Relaxed structures from a DFT study of EtSH adsorbed on fluorinated bixbyite In2O3(111), with 3.4 bridging F per nm²

They can include metastable forms and reference structures, such as a clean host or a free molecule. Learned potentials proposed many of the starting structures, and made any amorphous part.

A slab (C2F12H6In48O66S), relaxed in r2SCAN+rVV10 with the first 43 atoms held:
135
Lattice="14.3236 0 0 -7.1618 12.4046 0 0 0 30" pbc="T T F"
F 4.151 0.143 5.001
F 12.12 3.526 5
F 5.206 8.733 5
F -0.077 6.39 5.285
F 1.662 9.144 5.285
F -1.592 9.274 5.285
O 3.451 6.006 5.653
O -3.689 6.41 5.653
O 0.231 12.391 5.653
O 8.844 3.03 5.839
O 5.36 3.228 5.839
O 7.274 6.145 5.839
O 10.521 0.148 5.889
O 2.026 3.216 5.889
O 8.93 9.039 5.889
In -1.907 5.341 6.19
In 3.485 8.084 6.189
In -1.586 11.382 6.19
In 3.672 1.929 6.34
In 7.034 1.99 6.258
In 10.812 2.217 6.339
In 9.079 5.097 6.258
In 5.365 5.315 6.258
In 6.994 8.256 6.339
In -0.003 8.269 6.433
In 1.715 5.209 6.535
In -3.512 8.311 6.535
In 1.789 11.287 6.535
In 0.351 2.24 6.654
In -5.401 10.977 6.654
In 5.042 11.591 6.654
O 1.878 0.639 6.799
O 12.827 1.309 6.797
O 6.772 10.455 6.797
O -0.246 4.362 7.107
O 3.502 10.012 7.106
O -3.265 10.432 7.107
O 5.278 0.785 7.202
O 11.001 4.179 7.202
O 5.2 7.438 7.201
O -1.668 7.31 7.318
O 1.661 7.307 7.317
O -0.001 10.191 7.318
O 7.317 2.255 8.323
O 5.459 4.943 8.324
O 8.725 5.213 8.331
O 10.555 1.846 8.534
O 3.477 2.34 8.533
O 7.447 8.219 8.536
O 1.933 4.874 8.706
O -3.913 8.29 8.706
O 1.974 11.639 8.712
O 0.294 2.021 8.834
O -5.563 11.137 8.834
O 5.25 11.647 8.839
In 12.539 1.351 9.148
In 6.876 10.187 9.148
In 2.058 0.866 9.152
In 5.413 1.296 9.201
In 10.499 4.054 9.209
In 5.572 7.063 9.203
In 0.002 4.141 9.31
In -3.581 10.333 9.31
In 3.561 10.325 9.336
In 7.165 4.135 9.367
In 8.759 1.205 9.456
In 3.826 4.217 9.452
In 1.789 6.925 9.478
In 8.901 6.985 9.465
In -2.06 7.401 9.47
In 0.281 10.487 9.482
O -0.298 6.25 9.787
O 1.899 9.016 9.833
O -1.609 9.535 9.78
O -1.924 3.396 9.929
O 5.182 9.04 9.923
O -3.263 12.374 9.931
O 6.874 0.069 10.1
O 10.847 5.936 10.13
O 3.774 6.405 10.104
O 5.601 3.045 10.376
O 8.891 3.325 10.38
O 6.999 6.034 10.382
O 1.66 0.961 11.298
O 12.658 0.959 11.291
O 7.162 10.475 11.299
O 9.129 0.835 11.461
O 0.258 3.927 11.515
O 3.334 4.063 11.456
O 9.03 7.479 11.467
O -3.886 10.214 11.518
O 3.62 10.642 11.566
O 1.512 6.928 11.808
O -1.861 7.638 11.829
O 0.368 10.274 11.762
In -0.347 6.035 11.969
In -1.751 9.704 11.966
In -1.7 3.065 12.093
In 2.082 9.053 12.072
In 5.373 9.379 12.082
In -3.669 12.347 12.098
In 7.159 12.4 12.167
In 7.303 0.04 12.276
In 3.531 6.027 12.289
In 10.654 6.351 12.322
In 10.858 0.19 12.425
In 1.898 2.915 12.437
In 8.749 9.295 12.446
In 8.968 2.957 12.458
In 5.239 3.157 12.453
In 7.289 6.28 12.462
O 3.853 8.072 12.715
O -2.013 5.06 12.753
O -1.785 11.637 12.758
O 7.058 2.121 12.869
O 8.972 5.052 12.879
O 5.481 5.218 12.88
O 3.668 1.837 13.01
O 10.9 2.26 13
O 6.935 8.304 13.023
F 0.059 1.882 13.329
F -5.56 11.409 13.331
F 5.506 11.541 13.348
F -4.137 8.133 13.648
F 2.198 4.721 13.653
F 1.959 12.044 13.721
H 1.56 10.508 14.533
S 1.206 9.191 14.606
H 3.492 8.663 15.104
H 2.21 6.481 15.151
C 2.566 8.564 15.667
C 2.291 7.119 16.033
H 2.59 9.208 16.546
H 3.112 6.738 16.641
H 1.368 7.022 16.606

A slab (C2F12H6In48O66S), relaxed in r2SCAN+rVV10 with the first 43 atoms held:
135
Lattice="14.3236 0 0 -7.1618 12.4046 0 0 0 30" pbc="T T F"
F 4.151 0.143 5.001
F 12.12 3.526 5
F 5.206 8.733 5
F -0.077 6.39 5.285
F 1.662 9.144 5.285
F -1.592 9.274 5.285
O 3.451 6.006 5.653
O -3.689 6.41 5.653
O 0.231 12.391 5.653
O 8.844 3.03 5.839
O 5.36 3.228 5.839
O 7.274 6.145 5.839
O 10.521 0.148 5.889
O 2.026 3.216 5.889
O 8.93 9.039 5.889
In -1.907 5.341 6.19
In 3.485 8.084 6.189
In -1.586 11.382 6.19
In 3.672 1.929 6.34
In 7.034 1.99 6.258
In 10.812 2.217 6.339
In 9.079 5.097 6.258
In 5.365 5.315 6.258
In 6.994 8.256 6.339
In -0.003 8.269 6.433
In 1.715 5.209 6.535
In -3.512 8.311 6.535
In 1.789 11.287 6.535
In 0.351 2.24 6.654
In -5.401 10.977 6.654
In 5.042 11.591 6.654
O 1.878 0.639 6.799
O 12.827 1.309 6.797
O 6.772 10.455 6.797
O -0.246 4.362 7.107
O 3.502 10.012 7.106
O -3.265 10.432 7.107
O 5.278 0.785 7.202
O 11.001 4.179 7.202
O 5.2 7.438 7.201
O -1.668 7.31 7.318
O 1.661 7.307 7.317
O -0.001 10.191 7.318
O 7.31 2.259 8.323
O 5.443 4.95 8.331
O 8.709 5.212 8.323
O 10.555 1.843 8.532
O 3.478 2.341 8.537
O 7.442 8.219 8.534
O 1.935 4.872 8.706
O -3.91 8.295 8.712
O 1.97 11.643 8.706
O 0.293 2.019 8.835
O -5.554 11.13 8.839
O 5.26 11.65 8.834
In 2.058 0.863 9.148
In 6.88 10.185 9.149
In 5.419 1.296 9.203
In 12.539 1.351 9.154
In 10.491 4.042 9.201
In 5.559 7.066 9.208
In -0.001 4.138 9.31
In -3.567 10.327 9.335
In 3.57 10.337 9.31
In 7.156 4.14 9.367
In 8.755 1.206 9.451
In 3.82 4.217 9.465
In 1.779 6.92 9.468
In 8.896 6.984 9.457
In -2.065 7.406 9.482
In 0.265 10.492 9.478
O -0.295 6.244 9.778
O 1.895 9.021 9.785
O -1.603 9.544 9.831
O -1.928 3.393 9.933
O 5.178 9.041 9.93
O -3.262 12.374 9.92
O 6.888 0.068 10.103
O 10.822 5.921 10.102
O 3.756 6.426 10.129
O 5.595 3.046 10.382
O 8.882 3.33 10.375
O 6.995 6.04 10.381
O 1.668 0.963 11.301
O 12.655 0.958 11.3
O 7.16 10.482 11.292
O 9.137 0.859 11.454
O 0.254 3.932 11.517
O 3.328 4.081 11.467
O 9.032 7.493 11.462
O 3.627 10.665 11.518
O -3.872 10.226 11.57
O 1.474 6.973 11.828
O -1.921 7.589 11.761
O 0.399 10.246 11.802
In -0.37 6.036 11.964
In 2.104 9.087 11.967
In -1.702 3.054 12.1
In 5.355 9.401 12.094
In -1.73 9.685 12.068
In -3.644 12.376 12.076
In -0.001 -0.001 12.167
In 7.34 0.044 12.29
In 3.493 6.052 12.321
In 10.635 6.309 12.278
In 10.842 0.185 12.444
In 1.895 2.93 12.446
In 8.729 9.309 12.433
In 8.967 2.961 12.454
In 5.238 3.174 12.462
In 7.275 6.29 12.459
O -1.754 11.709 12.711
O -2.026 5.042 12.76
O 3.783 8.131 12.751
O 7.061 2.141 12.879
O 8.954 5.055 12.869
O 5.459 5.246 12.879
O 3.661 1.857 13.025
O 10.894 2.257 13.014
O 6.914 8.311 13.006
F 0.058 1.886 13.331
F 5.494 11.515 13.331
F -5.607 11.396 13.357
F 2.183 4.755 13.649
F -4.226 8.068 13.717
F 1.948 11.947 13.652
H -2.618 8.39 14.571
S -1.338 8.852 14.586
H -3.374 11.054 14.736
H -0.932 11.074 15.285
C -1.589 10.301 15.683
C -3.029 10.761 15.727
H -3.688 9.978 16.104
H -3.117 11.631 16.38
H -1.225 10.005 16.667

A slab (C2F12H6In48O66S), relaxed in r2SCAN+rVV10 with the first 43 atoms held:
135
Lattice="14.3236 0 0 -7.1618 12.4046 0 0 0 30" pbc="T T F"
F 4.151 0.143 5.001
F 12.12 3.526 5
F 5.206 8.733 5
F -0.077 6.39 5.285
F 1.662 9.144 5.285
F -1.592 9.274 5.285
O 3.451 6.006 5.653
O -3.689 6.41 5.653
O 0.231 12.391 5.653
O 8.844 3.03 5.839
O 5.36 3.228 5.839
O 7.274 6.145 5.839
O 10.521 0.148 5.889
O 2.026 3.216 5.889
O 8.93 9.039 5.889
In -1.907 5.341 6.19
In 3.485 8.084 6.189
In -1.586 11.382 6.19
In 3.672 1.929 6.34
In 7.034 1.99 6.258
In 10.812 2.217 6.339
In 9.079 5.097 6.258
In 5.365 5.315 6.258
In 6.994 8.256 6.339
In -0.003 8.269 6.433
In 1.715 5.209 6.535
In -3.512 8.311 6.535
In 1.789 11.287 6.535
In 0.351 2.24 6.654
In -5.401 10.977 6.654
In 5.042 11.591 6.654
O 1.878 0.639 6.799
O 12.827 1.309 6.797
O 6.772 10.455 6.797
O -0.246 4.362 7.107
O 3.502 10.012 7.106
O -3.265 10.432 7.107
O 5.278 0.785 7.202
O 11.001 4.179 7.202
O 5.2 7.438 7.201
O -1.668 7.31 7.318
O 1.661 7.307 7.317
O -0.001 10.191 7.318
O 7.31 2.26 8.323
O 5.443 4.95 8.331
O 8.709 5.212 8.323
O 10.555 1.843 8.532
O 3.478 2.341 8.537
O 7.443 8.22 8.535
O 1.935 4.872 8.706
O -3.91 8.296 8.713
O 1.971 11.643 8.706
O 0.293 2.019 8.835
O -5.554 11.13 8.839
O 5.26 11.65 8.834
In 2.058 0.863 9.148
In 6.88 10.185 9.149
In 5.419 1.296 9.203
In 12.539 1.351 9.154
In 10.491 4.043 9.201
In 5.559 7.067 9.208
In -0.001 4.138 9.31
In -3.567 10.328 9.335
In 3.57 10.337 9.31
In 7.156 4.14 9.367
In 8.755 1.207 9.451
In 3.82 4.218 9.465
In 1.779 6.921 9.468
In 8.896 6.985 9.458
In -2.064 7.406 9.482
In 0.266 10.492 9.478
O -0.295 6.245 9.779
O 1.895 9.022 9.785
O -1.603 9.544 9.831
O -1.928 3.393 9.933
O 5.178 9.042 9.93
O -3.261 12.374 9.919
O 6.888 0.069 10.102
O 10.822 5.922 10.103
O 3.756 6.426 10.129
O 5.595 3.046 10.382
O 8.882 3.331 10.376
O 6.995 6.04 10.381
O 1.668 0.965 11.3
O 12.656 0.959 11.3
O 7.16 10.483 11.292
O 9.138 0.86 11.454
O 0.254 3.933 11.518
O 3.328 4.082 11.467
O 9.032 7.494 11.463
O 3.627 10.666 11.518
O -3.871 10.228 11.569
O 1.475 6.974 11.828
O -1.92 7.59 11.763
O 0.4 10.247 11.803
In -0.369 6.036 11.964
In 2.104 9.088 11.968
In -1.702 3.055 12.1
In 5.355 9.402 12.095
In -1.729 9.686 12.068
In -3.644 12.378 12.075
In 0 0 12.167
In 7.341 0.045 12.289
In 3.493 6.053 12.322
In 10.636 6.311 12.279
In 10.842 0.186 12.444
In 1.895 2.931 12.446
In 8.73 9.31 12.433
In 8.967 2.962 12.454
In 5.239 3.175 12.462
In 7.275 6.291 12.459
O -1.754 11.712 12.709
O -2.026 5.043 12.76
O 3.783 8.132 12.751
O 7.062 2.142 12.879
O 8.955 5.056 12.87
O 5.459 5.247 12.879
O 3.662 1.858 13.025
O 10.894 2.258 13.014
O 6.915 8.312 13.006
F 0.059 1.886 13.331
F 5.495 11.516 13.332
F -5.606 11.398 13.357
F 2.183 4.756 13.649
F -4.224 8.075 13.716
F 1.948 11.948 13.653
H -2.617 8.412 14.588
S -1.334 8.867 14.592
H -3.351 11.083 14.731
H -0.905 11.091 15.269
C -1.567 10.327 15.677
C -3.002 10.802 15.724
H -3.666 10.031 16.118
H -3.077 11.683 16.364
H -1.201 10.037 16.662

A slab (C2F12H6In48O66S), relaxed in r2SCAN+rVV10 with the first 43 atoms held:
135
Lattice="14.3236 0 0 -7.1618 12.4046 0 0 0 30" pbc="T T F"
F 4.151 0.143 5.001
F 12.12 3.526 5
F 5.206 8.733 5
F -0.077 6.39 5.285
F 1.662 9.144 5.285
F -1.592 9.274 5.285
O 3.451 6.006 5.653
O -3.689 6.41 5.653
O 0.231 12.391 5.653
O 8.844 3.03 5.839
O 5.36 3.228 5.839
O 7.274 6.145 5.839
O 10.521 0.148 5.889
O 2.026 3.216 5.889
O 8.93 9.039 5.889
In -1.907 5.341 6.19
In 3.485 8.084 6.189
In -1.586 11.382 6.19
In 3.672 1.929 6.34
In 7.034 1.99 6.258
In 10.812 2.217 6.339
In 9.079 5.097 6.258
In 5.365 5.315 6.258
In 6.994 8.256 6.339
In -0.003 8.269 6.433
In 1.715 5.209 6.535
In -3.512 8.311 6.535
In 1.789 11.287 6.535
In 0.351 2.24 6.654
In -5.401 10.977 6.654
In 5.042 11.591 6.654
O 1.878 0.639 6.799
O 12.827 1.309 6.797
O 6.772 10.455 6.797
O -0.246 4.362 7.107
O 3.502 10.012 7.106
O -3.265 10.432 7.107
O 5.278 0.785 7.202
O 11.001 4.179 7.202
O 5.2 7.438 7.201
O -1.668 7.31 7.318
O 1.661 7.307 7.317
O -0.001 10.191 7.318
O 7.315 2.252 8.325
O 5.457 4.943 8.326
O 8.722 5.211 8.33
O 10.555 1.846 8.534
O 3.478 2.341 8.535
O 7.447 8.22 8.536
O 1.934 4.875 8.706
O -3.913 8.289 8.706
O 1.973 11.64 8.711
O 0.294 2.02 8.833
O -5.563 11.139 8.834
O 5.251 11.648 8.838
In 12.54 1.351 9.149
In 6.876 10.187 9.148
In 2.059 0.868 9.154
In 5.415 1.294 9.203
In 10.496 4.051 9.207
In 5.568 7.064 9.205
In 0.003 4.14 9.307
In -3.583 10.334 9.306
In 3.562 10.326 9.337
In 7.163 4.136 9.367
In 8.758 1.205 9.456
In 3.825 4.218 9.457
In 1.79 6.929 9.48
In 8.899 6.984 9.464
In -2.061 7.398 9.467
In 0.282 10.485 9.479
O -0.296 6.248 9.782
O 1.896 9.021 9.834
O -1.609 9.539 9.772
O -1.924 3.396 9.929
O 5.184 9.042 9.922
O -3.261 12.374 9.933
O 6.874 0.061 10.108
O 10.843 5.931 10.125
O 3.771 6.406 10.11
O 5.602 3.043 10.378
O 8.888 3.325 10.38
O 7 6.036 10.382
O 1.663 0.964 11.3
O 12.659 0.96 11.293
O 7.164 10.478 11.299
O 9.129 0.837 11.459
O 0.258 3.925 11.514
O 3.336 4.066 11.461
O 9.035 7.479 11.467
O -3.887 10.218 11.513
O 3.621 10.646 11.56
O 1.501 6.944 11.815
O -1.869 7.633 11.802
O 0.36 10.258 11.783
In -1.764 9.703 11.95
In -0.344 6.029 11.961
In -1.7 3.065 12.093
In 2.077 9.065 12.079
In 5.374 9.38 12.084
In -3.666 12.351 12.099
In 7.161 12.402 12.167
In 7.315 0.031 12.281
In 3.522 6.032 12.308
In 10.653 6.345 12.312
In 10.857 0.19 12.427
In 1.9 2.921 12.444
In 8.749 9.297 12.442
In 8.966 2.957 12.457
In 5.241 3.158 12.456
In 7.286 6.281 12.463
O 3.852 8.079 12.704
O -2.011 5.064 12.756
O -1.784 11.629 12.771
O 7.059 2.113 12.873
O 8.971 5.052 12.877
O 5.482 5.218 12.878
O 3.67 1.838 13.014
O 10.899 2.264 12.998
O 6.941 8.305 13.019
F 0.061 1.884 13.33
F -5.554 11.41 13.33
F 5.508 11.541 13.346
F 2.188 4.734 13.647
F -4.116 8.148 13.646
F 1.979 12.013 13.704
H -0.994 8.101 14.113
H -0.215 10.496 14.506
S 1.707 9.068 14.783
H 2.294 10.286 14.756
C -0.97 8.552 15.111
C 0.033 9.687 15.191
H -1.976 8.914 15.327
H -0.735 7.755 15.819
H 0.086 10.095 16.2
